Relaxed crystal structures

Cs2CrF4 (C2/m), relaxed in r2SCAN+U:
{"group": "C2/m", "cell": {"a": 10.778, "b": 6.435, "c": 4.582, "beta": 91.62}, "sites": [["Cr", "2a", 0, 0, 0], ["Cs", "4i", 0.1558, 0.5, 0.707], ["F", "8j", 0.0979, 0.2149, 0.1956]]}

Ba2CrF6 (Pmmm), relaxed in r2SCAN+U:
{"group": "Pmmm", "cell": {"a": 7.584, "b": 5.982, "c": 4.334}, "sites": [["Cr", "1a", 0, 0, 0], ["Ba", "1f", 0.5, 0.5, 0], ["Ba", "1g", 0, 0.5, 0.5], ["F", "4y", 0.1691, 0.2409, 0], ["F", "2l", 0.3244, 0.5, 0.5]]}

BaSrCrF6 (Pmmm), relaxed in r2SCAN+U:
{"group": "Pmmm", "cell": {"a": 7.376, "b": 5.933, "c": 4.257}, "sites": [["Cr", "1a", 0, 0, 0], ["Ba", "1f", 0.5, 0.5, 0], ["Sr", "1g", 0, 0.5, 0.5], ["F", "4y", 0.1702, 0.2456, 0], ["F", "2l", 0.3135, 0.5, 0.5]]}

BaSrCrF6 (Pmmm), relaxed in HSE06:
{"group": "Pmmm", "cell": {"a": 7.354, "b": 6.018, "c": 4.275}, "sites": [["Cr", "1a", 0, 0, 0], ["Ba", "1f", 0.5, 0.5, 0], ["Sr", "1g", 0, 0.5, 0.5], ["F", "4y", 0.1707, 0.2414, 0], ["F", "2l", 0.3134, 0.5, 0.5]]}
